Relaxed point defects in InGaAs2 (P-4m2)

Each is one defect in a periodic cell, named by the atoms that it adds and removes. Nearby atoms may have rearranged, and its site needn't be the most stable one. Unless it was free, the lattice is the bulk crystal's, which may come from another functional.

One interstitial In atom (As24Ga12In13, charge +2, atomic moments summing to 0.6 μB), relaxed in r2SCAN:
49
Lattice="-4.1533 -8.3066 -5.9197 4.1533 -8.3066 5.9197 -8.3066 4.1533 5.9197" pbc="T T T"
In -4.158 -8.31 -2.958
Ga -6.344 -6.137 -2.97
As -2.091 -12.491 -1.596
As -6.235 -4.125 -1.579
As -2.108 -4.132 -1.612
As -6.355 -8.308 -1.523
As -1.959 -8.296 -1.512
In -4.153 -12.452 0.003
In -4.156 -4.161 -0.005
In -8.308 -4.144 0.001
In -4.153 -8.3 0.161
As -0.022 -14.434 1.499
As -0.001 -2.191 1.506
As -4.154 -10.423 1.627
As -0.007 -10.406 1.628
As -8.257 -6.201 1.608
As -4.14 -6.181 1.628
As 0 -6.207 1.628
As -8.262 -2.066 1.57
As -4.189 -2.084 1.558
Ga -2.178 -2.176 2.95
Ga -10.293 -1.996 2.934
Ga -6.235 -10.38 2.963
Ga -2.086 -10.377 2.98
Ga -10.29 -6.31 2.967
Ga -6.199 -6.229 2.986
Ga -2.073 -6.241 2.98
Ga -6.218 -2.092 2.954
As -6.19 -12.464 4.292
As -6.183 -8.306 4.302
As -2.071 -8.308 4.313
As 2.026 -8.321 4.282
As -6.208 -4.15 4.318
As -2.069 -4.187 4.341
As -6.208 -0.003 4.275
In -8.281 -8.155 5.797
In -8.301 -0.157 5.786
In -4.127 -8.291 5.921
In -0.011 -8.313 5.909
In -4.143 -4.159 5.918
In -8.144 -4.153 6.053
In -4.305 -0.007 6.052
As -4.161 -6.228 7.51
As -0.05 -6.233 7.476
As -4.159 -2.109 7.541
Ga -6.217 -6.238 8.865
Ga -2.096 -6.221 8.858
Ga -6.222 -2.089 8.886
In -4.164 -4.16 11.676

In in place of one As atom (As23Ga12In13, charge -2), loosely relaxed in r2SCAN:
48
Lattice="-4.1533 -8.3066 -5.9197 4.1533 -8.3066 5.9197 -8.3066 4.1533 5.9197" pbc="T T T"
Ga -2.096 -10.365 -2.958
Ga -6.285 -6.224 -2.96
As -2.069 -12.436 -1.638
As -6.27 -8.319 -1.568
As -2.017 -8.313 -1.564
As -6.287 -4.131 -1.566
As -2.021 -4.136 -1.57
In -4.142 -4.135 -0.053
In -4.117 -12.481 -0.002
In -8.31 -8.322 0.037
In -4.143 -8.307 -0.035
In 0.022 -4.152 0.032
In -8.344 -4.107 0.023
In 0.01 -14.537 1.625
As -4.162 -10.381 1.577
As -0.033 -10.365 1.58
As -8.31 -6.213 1.595
As -4.129 -6.212 1.55
As 0.005 -6.23 1.606
As -8.247 -2.06 1.646
As -4.103 -2.078 1.582
As 0.012 -2.096 1.584
Ga 2.013 -10.407 2.948
Ga -6.197 -6.217 2.918
Ga -6.164 -2.066 2.946
Ga -6.23 -10.394 2.963
Ga -2.088 -10.384 2.963
Ga -2.074 -6.232 2.959
Ga 2.056 -6.245 2.993
Ga -10.332 -2.07 2.99
Ga -2.041 -2.074 2.966
As -6.232 -12.504 4.275
As 2.077 -8.353 4.284
As -6.221 -8.272 4.264
As -2.082 -8.304 4.327
As -2.064 -4.156 4.328
As -6.213 -4.148 4.311
As -6.218 0 4.328
In -8.298 -8.298 5.889
In -4.175 -8.327 5.915
In 0.031 -8.301 5.904
In -8.279 -4.155 5.949
In -4.146 -4.162 5.925
As -4.208 -6.245 7.507
As -0.059 -6.247 7.515
As -4.176 -2.096 7.54
Ga -2.113 -6.25 8.841
In -4.154 -4.164 11.81

In in place of one As atom (As23Ga12In13, charge -1, atomic moments summing to 0.6 μB), loosely relaxed in r2SCAN:
48
Lattice="-4.1533 -8.3066 -5.9197 4.1533 -8.3066 5.9197 -8.3066 4.1533 5.9197" pbc="T T T"
Ga -2.079 -10.334 -2.958
Ga -6.34 -6.223 -2.921
As -2.118 -12.449 -1.674
As -6.275 -8.312 -1.55
As -2.009 -8.312 -1.544
As -6.293 -4.139 -1.547
As -2.018 -4.129 -1.543
In -8.318 -8.319 0.05
In -4.143 -8.297 -0.028
In -4.148 -4.139 -0.031
In 0.03 -4.096 0.048
In -8.339 -4.107 0.052
As -0.022 -10.483 1.576
As -4.144 -10.386 1.559
As -8.306 -6.215 1.608
As -4.135 -6.217 1.566
As -0.015 -6.234 1.573
As -4.109 -2.079 1.597
As 0.017 -1.98 1.583
In 0.009 -14.536 1.729
As -8.231 -2.053 1.653
Ga -6.207 -10.396 2.93
Ga 2.037 -10.432 2.946
Ga -6.201 -6.211 2.93
Ga 2.034 -6.25 2.944
Ga -2.092 -10.411 2.965
Ga -2.075 -6.232 2.957
Ga -10.274 -2.062 3.027
Ga -6.163 -2.07 2.973
Ga -2.047 -2.049 2.97
As -6.196 -12.482 4.267
As -6.184 -8.296 4.255
As -2.072 -8.316 4.307
As 2.021 -8.342 4.255
As -6.21 -4.157 4.327
As -2.059 -4.147 4.31
As -6.219 0.005 4.341
In -8.312 -8.372 5.758
In -4.149 -8.328 5.919
In 0.004 -8.309 5.923
In -4.133 -4.157 5.918
In 0.015 -4.178 5.919
In -8.27 -4.215 5.962
As -4.196 -6.241 7.504
As -0.074 -6.243 7.519
As -4.171 -2.098 7.538
Ga -2.123 -6.255 8.856
In -4.168 -4.083 11.684

As in place of one In atom (As49Ga24In23, charge +2), relaxed in r2SCAN:
96
Lattice="0 8.3066 11.8393 8.3066 -12.46 0 8.3066 12.46 0" pbc="T T T"
In 8.305 0.012 0.013
In 8.305 4.187 0.008
In 12.447 4.176 -0.001
In 4.181 0.003 0.055
In 12.426 0.006 0.06
As 8.304 -10.468 1.517
As 8.304 10.467 1.508
As 8.305 -6.262 1.591
As 4.184 -2.091 1.591
As 8.305 -2.086 1.581
As 12.425 -2.091 1.592
As 4.181 2.098 1.592
As 8.302 2.103 1.6
As 12.425 2.1 1.596
As 4.151 6.237 1.599
As 12.459 6.237 1.601
As 8.302 6.283 1.601
Ga 6.171 10.439 2.944
Ga 10.436 10.441 2.944
Ga 6.229 -6.237 2.952
Ga 10.38 -6.239 2.951
Ga 6.253 -2.077 2.967
Ga 10.355 -2.077 2.968
Ga 2.133 2.02 2.951
Ga 14.473 2.022 2.954
Ga 6.241 2.091 2.982
Ga 10.36 2.095 2.984
Ga 6.221 6.25 2.959
Ga 10.383 6.253 2.958
As 6.23 -4.159 4.313
As 10.38 -4.162 4.313
As 6.233 0 4.32
As 10.376 0 4.32
As 2.051 4.124 4.278
As 14.555 4.125 4.278
As 6.22 4.18 4.328
As 10.384 4.183 4.328
As 6.249 8.347 4.287
As 10.358 8.349 4.286
As 2.092 -0.005 4.351
As 14.519 -0.008 4.352
In 8.304 -4.152 5.906
In 8.305 0.022 5.918
In 4.125 4.158 5.912
In 8.302 4.173 5.921
In 12.48 4.161 5.911
In 4.154 8.326 5.9
In 8.304 8.324 5.916
In 12.453 8.329 5.895
In 8.305 12.458 5.933
In 8.303 16.59 5.904
In 4.19 -0.007 5.951
In 12.419 -0.01 5.951
As 8.303 -6.234 7.492
As 8.307 -2.076 7.501
As 4.149 2.088 7.511
As 8.305 2.091 7.508
As 12.459 2.087 7.508
As 8.302 6.247 7.508
As 4.126 6.257 7.521
As 12.478 6.261 7.52
As 8.309 10.383 7.52
As 8.305 14.537 7.514
As 4.134 10.357 7.553
As 12.482 10.359 7.552
Ga 6.276 -2.026 8.893
Ga 10.338 -2.026 8.892
Ga 6.229 2.105 8.863
Ga 10.38 2.105 8.862
Ga 2.029 6.191 8.884
Ga 6.222 6.234 8.872
Ga 10.382 6.235 8.872
Ga 14.571 6.188 8.879
Ga 6.233 10.39 8.888
Ga 10.385 10.392 8.889
Ga 6.224 14.519 8.866
Ga 10.383 14.52 8.869
As 6.213 0.031 10.236
As 10.401 0.031 10.236
As 2.095 4.135 10.233
As 14.511 4.134 10.23
As 6.231 4.163 10.23
As 10.376 4.164 10.229
As 6.213 8.308 10.234
As 10.398 8.309 10.234
As 6.235 12.462 10.24
As 10.378 12.463 10.244
As 2.006 8.309 10.328
As 14.598 8.308 10.331
In 8.306 0.011 11.783
In 4.168 4.143 11.833
In 8.304 4.138 11.832
In 12.437 4.145 11.833
As 16.608 8.308 11.838
In 4.168 12.48 11.837
In 8.301 16.609 11.771

As in place of one Ga atom (As49Ga23In24, charge +2), relaxed in r2SCAN:
96
Lattice="0 8.3066 11.8393 8.3066 -12.46 0 8.3066 12.46 0" pbc="T T T"
In 8.309 -0.004 0
In 12.452 -0.004 -0.001
In 8.31 4.162 0.008
In 12.457 4.163 0.009
As 8.29 -10.381 1.579
As 8.294 -6.219 1.591
As 4.17 -2.082 1.589
As 8.31 -2.076 1.594
As 12.457 -2.075 1.594
As 4.169 2.079 1.578
As 8.299 2.077 1.587
As 12.468 2.077 1.587
As 4.169 6.242 1.59
As 8.309 6.233 1.598
As 12.458 6.235 1.599
As 8.29 10.378 1.587
Ga 10.384 -6.203 2.898
Ga 10.382 10.354 2.89
Ga 6.218 -6.217 2.961
Ga 6.243 -2.086 2.958
Ga 10.383 -2.086 2.956
As 2.076 2.077 2.957
Ga 6.272 2.075 3.029
Ga 10.383 2.08 2.977
Ga 14.494 2.078 3.03
Ga 6.241 6.242 2.961
Ga 10.382 6.244 2.959
Ga 6.215 10.376 2.957
As 6.228 -4.151 4.321
As 10.383 -4.174 4.321
As 2.075 0.002 4.339
As 6.245 -0.015 4.326
As 10.381 -0.009 4.314
As 14.519 -0.014 4.326
As 2.074 4.15 4.348
As 6.247 4.167 4.325
As 10.381 4.167 4.321
As 14.518 4.169 4.326
As 6.23 8.31 4.32
As 10.381 8.333 4.323
In 8.304 -4.15 5.912
In 4.209 0.03 5.95
In 8.325 0.005 5.93
In 12.438 0.006 5.929
In 8.321 4.163 5.937
In 12.441 4.164 5.937
In 4.155 8.308 5.912
In 8.302 8.31 5.918
In 12.461 8.311 5.917
In 8.247 12.49 5.95
In 4.215 4.123 5.952
In 16.548 4.123 5.953
As 8.313 -6.23 7.499
As 8.303 -2.078 7.509
As 8.308 2.08 7.515
As 12.459 2.08 7.515
As 4.144 6.228 7.499
As 8.304 6.242 7.517
As 12.458 6.243 7.516
As 4.154 10.381 7.507
As 8.315 10.389 7.506
As 12.448 10.389 7.506
As 4.161 2.075 7.555
As 8.302 14.533 7.555
Ga 6.229 -2.069 8.87
Ga 10.381 -2.079 8.857
Ga 6.254 2.079 8.902
Ga 10.383 2.097 8.87
Ga 2.075 6.207 8.865
Ga 6.224 6.231 8.877
Ga 10.381 6.24 8.88
Ga 14.538 6.23 8.877
Ga 6.224 10.392 8.872
Ga 10.381 10.389 8.884
Ga 6.205 14.539 8.9
Ga 10.383 14.533 8.91
As 10.384 0.001 10.209
As 2.077 4.155 10.244
As 6.231 4.16 10.242
As 10.382 4.161 10.236
As 14.535 4.159 10.241
As 2.076 8.3 10.207
As 6.232 8.319 10.238
As 10.381 8.313 10.238
As 14.532 8.319 10.238
As 10.384 12.454 10.248
As 6.228 -0.011 10.254
As 6.232 12.45 10.253
In 8.332 0.055 11.811
In 4.157 4.142 11.832
In 8.309 4.171 11.829
In 12.456 4.172 11.828
In 0.018 8.259 11.804
In 4.13 8.259 11.806
In 4.127 12.515 11.81
In 8.302 16.602 11.831

Ga in place of one As atom (As47Ga25In24, charge -2), relaxed in r2SCAN:
96
Lattice="0 8.3066 11.8393 8.3066 -12.46 0 8.3066 12.46 0" pbc="T T T"
In 12.458 -4.152 -0.001
In 8.302 -4.133 0.009
In 4.112 0.022 0
In 8.302 0.017 0
In 8.303 8.294 0.004
In 8.3 -12.372 0.065
In 8.306 -8.396 0.06
Ga 8.31 -10.383 1.616
As 8.302 -6.205 1.566
As 4.145 -2.072 1.59
As 8.303 -2.051 1.597
As 12.466 -2.073 1.591
As 4.151 2.079 1.617
As 8.305 2.082 1.597
As 12.46 2.08 1.612
As 4.143 6.226 1.589
As 8.305 6.209 1.589
As 12.465 6.228 1.588
As 8.307 10.359 1.572
Ga 2.005 2.081 2.912
Ga 6.225 2.076 2.935
Ga 10.384 2.077 2.933
Ga 14.605 2.077 2.902
Ga 6.246 -6.223 2.959
Ga 10.358 -6.222 2.956
Ga 6.22 -2.065 2.962
Ga 10.386 -2.066 2.959
Ga 6.222 6.223 2.955
Ga 10.384 6.222 2.955
Ga 6.248 10.385 2.961
Ga 10.362 10.386 2.96
As 6.225 -4.142 4.323
As 10.382 -4.142 4.322
As 2.103 -0.008 4.327
As 6.225 0.009 4.326
As 10.386 0.009 4.324
As 14.512 -0.007 4.323
As 6.225 4.146 4.314
As 10.381 4.147 4.313
As 2.098 4.169 4.316
As 14.51 4.165 4.314
As 6.224 8.298 4.319
As 10.382 8.299 4.317
In 8.303 -8.298 5.879
In 8.303 -4.15 5.926
In 4.145 -0.021 5.934
In 8.307 -0.001 5.923
In 12.467 -0.02 5.929
In 4.143 4.174 5.911
In 8.303 4.157 5.911
In 12.463 4.174 5.911
In 4.15 8.312 5.924
In 8.303 8.31 5.916
In 12.454 8.312 5.924
In 8.305 12.453 5.885
As 8.302 -6.241 7.508
As 8.305 -2.074 7.523
As 4.142 2.088 7.493
As 8.305 2.085 7.513
As 12.468 2.086 7.491
As 4.169 6.231 7.513
As 8.303 6.232 7.515
As 12.436 6.232 7.512
As 4.14 10.376 7.533
As 8.304 10.387 7.513
As 12.472 10.373 7.536
As 8.304 14.536 7.491
Ga 6.233 -2.087 8.914
Ga 10.377 -2.086 8.911
Ga 6.21 2.076 8.867
Ga 10.399 2.08 8.868
Ga 2.083 6.229 8.867
Ga 6.227 6.241 8.887
Ga 10.376 6.242 8.887
Ga 14.52 6.229 8.868
Ga 6.226 10.38 8.882
Ga 10.381 10.382 8.881
Ga 6.231 14.532 8.868
Ga 10.375 14.533 8.868
As 6.255 0.026 10.224
As 10.353 0.027 10.222
As 2.072 4.147 10.232
As 14.534 4.146 10.231
As 6.23 4.158 10.236
As 10.378 4.16 10.237
As 2.043 8.272 10.233
As 14.56 8.27 10.234
As 6.213 12.46 10.241
As 10.392 12.461 10.24
As 6.216 8.31 10.255
As 10.387 8.312 10.254
In 4.149 4.156 11.838
In 12.49 8.326 11.838
In 4.114 12.442 11.833
In 12.491 12.444 11.831
In 8.303 12.45 11.826
